Relaxed structures from a DFT study of Ta at the Σ5 (310)[001] symmetric tilt grain boundary in fcc Cu

They can include metastable forms and reference structures, such as a clean host or a free molecule. Learned potentials proposed many of the starting structures, and made any amorphous part.

A slab (Cu159Ta, net moment 0.7 μB), relaxed in r2SCAN with the first 24 atoms held:
160
Lattice="7.1513 5.6536 0 -7.1513 5.6536 0 0 0 35.08" pbc="T T F"
Cu -0.896 1.426 16.55
Cu -4.472 7.081 16.55
Cu -0.896 7.08 16.55
Cu 2.679 7.08 16.55
Cu -2.684 3.153 16.962
Cu 0.891 3.153 16.962
Cu -2.684 8.807 16.962
Cu 0.891 8.807 16.962
Cu 0.891 0.918 18.105
Cu -4.472 4.739 18.09
Cu -0.896 4.739 18.09
Cu 2.679 4.74 18.09
Cu -2.684 6.572 18.105
Cu 0.891 6.572 18.105
Cu 4.467 6.572 18.105
Cu -0.896 10.393 18.09
Cu -2.684 3.146 19.253
Cu 0.891 3.147 19.253
Cu -2.684 8.8 19.253
Cu 0.891 8.8 19.253
Cu -0.896 1.416 19.671
Cu -4.472 7.071 19.671
Cu -0.896 7.07 19.671
Cu 2.679 7.07 19.671
Cu -4.496 4.827 6.434
Cu -0.867 4.826 6.437
Cu 2.635 4.866 6.479
Cu -0.845 10.52 6.478
Ta -2.682 6.628 6.869
Cu 0.937 0.881 6.955
Cu 0.853 6.535 6.958
Cu 4.471 6.498 6.989
Cu -0.893 2.539 7.465
Cu 2.596 2.613 7.484
Cu 2.684 8.193 7.464
Cu -0.808 8.267 7.483
Cu 4.471 4.19 7.948
Cu -2.681 4.225 7.961
Cu 0.857 4.259 8.045
Cu 0.933 9.912 8.043
Cu -4.458 5.991 8.642
Cu -0.904 5.992 8.642
Cu 2.674 5.973 8.617
Cu 6.267 5.971 8.617
Cu 0.876 2.021 9.197
Cu -2.683 7.697 9.206
Cu 0.913 7.678 9.197
Cu 4.473 7.659 9.183
Cu -4.457 3.698 9.744
Cu -0.905 3.701 9.745
Cu 2.678 3.719 9.762
Cu -0.889 9.37 9.761
Cu -6.26 5.39 10.321
Cu -2.682 5.39 10.293
Cu 0.898 5.393 10.321
Cu 4.472 5.378 10.294
Cu -0.9 1.427 10.881
Cu -4.475 7.099 10.891
Cu -0.888 7.098 10.89
Cu 2.691 7.08 10.881
Cu -2.681 3.131 11.448
Cu 0.885 3.136 11.456
Cu -2.681 8.79 11.473
Cu 0.903 8.786 11.455
Cu -4.464 4.829 12.012
Cu -0.9 4.83 12.012
Cu 2.688 4.826 12.024
Cu -0.899 10.479 12.024
Cu 0.894 0.864 12.576
Cu -2.682 6.517 12.572
Cu 0.894 6.517 12.576
Cu 4.47 6.512 12.578
Cu -0.899 2.564 13.144
Cu 2.677 2.566 13.147
Cu -0.891 8.22 13.147
Cu 2.685 8.216 13.143
Cu -2.683 4.262 13.718
Cu 0.888 4.263 13.72
Cu 4.468 4.263 13.734
Cu 0.897 9.916 13.719
Cu -4.47 5.956 14.283
Cu -0.897 5.956 14.283
Cu 2.677 5.954 14.283
Cu 6.258 5.954 14.283
Cu 0.89 1.977 14.823
Cu -2.684 7.63 14.822
Cu 0.893 7.631 14.822
Cu 4.468 7.631 14.823
Cu -4.471 3.719 15.403
Cu -0.898 3.718 15.403
Cu 2.678 3.718 15.406
Cu -0.893 9.371 15.406
Cu -6.258 5.379 16.007
Cu -2.684 5.38 16.007
Cu 0.891 5.379 16.007
Cu 4.469 5.381 16.008
Cu -6.26 5.373 20.199
Cu -2.685 5.373 20.199
Cu 0.891 5.373 20.2
Cu 4.467 5.373 20.201
Cu -4.472 3.713 20.801
Cu -0.897 3.713 20.801
Cu 2.68 3.714 20.801
Cu -0.897 9.367 20.802
Cu 0.892 1.97 21.392
Cu -2.683 7.623 21.393
Cu 0.892 7.624 21.393
Cu 4.468 7.623 21.392
Cu -4.47 5.945 21.932
Cu -0.894 5.945 21.932
Cu 2.681 5.945 21.932
Cu 6.257 5.945 21.932
Cu -2.682 4.256 22.488
Cu 0.894 4.256 22.487
Cu 4.469 4.256 22.489
Cu 0.894 9.91 22.487
Cu -0.894 2.561 23.067
Cu 2.682 2.561 23.066
Cu -0.894 8.214 23.067
Cu 2.682 8.214 23.067
Cu 0.894 0.86 23.637
Cu -2.682 6.514 23.637
Cu 0.893 6.514 23.637
Cu 4.469 6.514 23.637
Cu -4.471 4.823 24.196
Cu -0.895 4.823 24.196
Cu 2.681 4.823 24.196
Cu -0.894 10.476 24.196
Cu -2.682 3.128 24.762
Cu 0.893 3.128 24.762
Cu -2.682 8.782 24.763
Cu 0.893 8.781 24.762
Cu -0.894 1.442 25.333
Cu -4.469 7.096 25.332
Cu -0.894 7.096 25.333
Cu 2.682 7.095 25.333
Cu -6.257 5.413 25.893
Cu -2.682 5.413 25.892
Cu 0.894 5.413 25.892
Cu 4.47 5.413 25.892
Cu -4.468 3.713 26.442
Cu -0.892 3.713 26.442
Cu 2.683 3.713 26.442
Cu -0.892 9.367 26.442
Cu 0.896 1.959 27.067
Cu -2.679 7.612 27.067
Cu 0.897 7.612 27.067
Cu 4.472 7.612 27.067
Cu -4.468 5.945 27.606
Cu -0.893 5.945 27.607
Cu 2.683 5.945 27.607
Cu 6.259 5.945 27.607
Cu -2.679 4.257 28.079
Cu 0.896 4.257 28.079
Cu 4.472 4.257 28.079
Cu 0.896 9.911 28.079
Cu -0.892 2.605 28.581
Cu 2.684 2.604 28.58
Cu -0.892 8.258 28.581
Cu 2.684 8.258 28.581
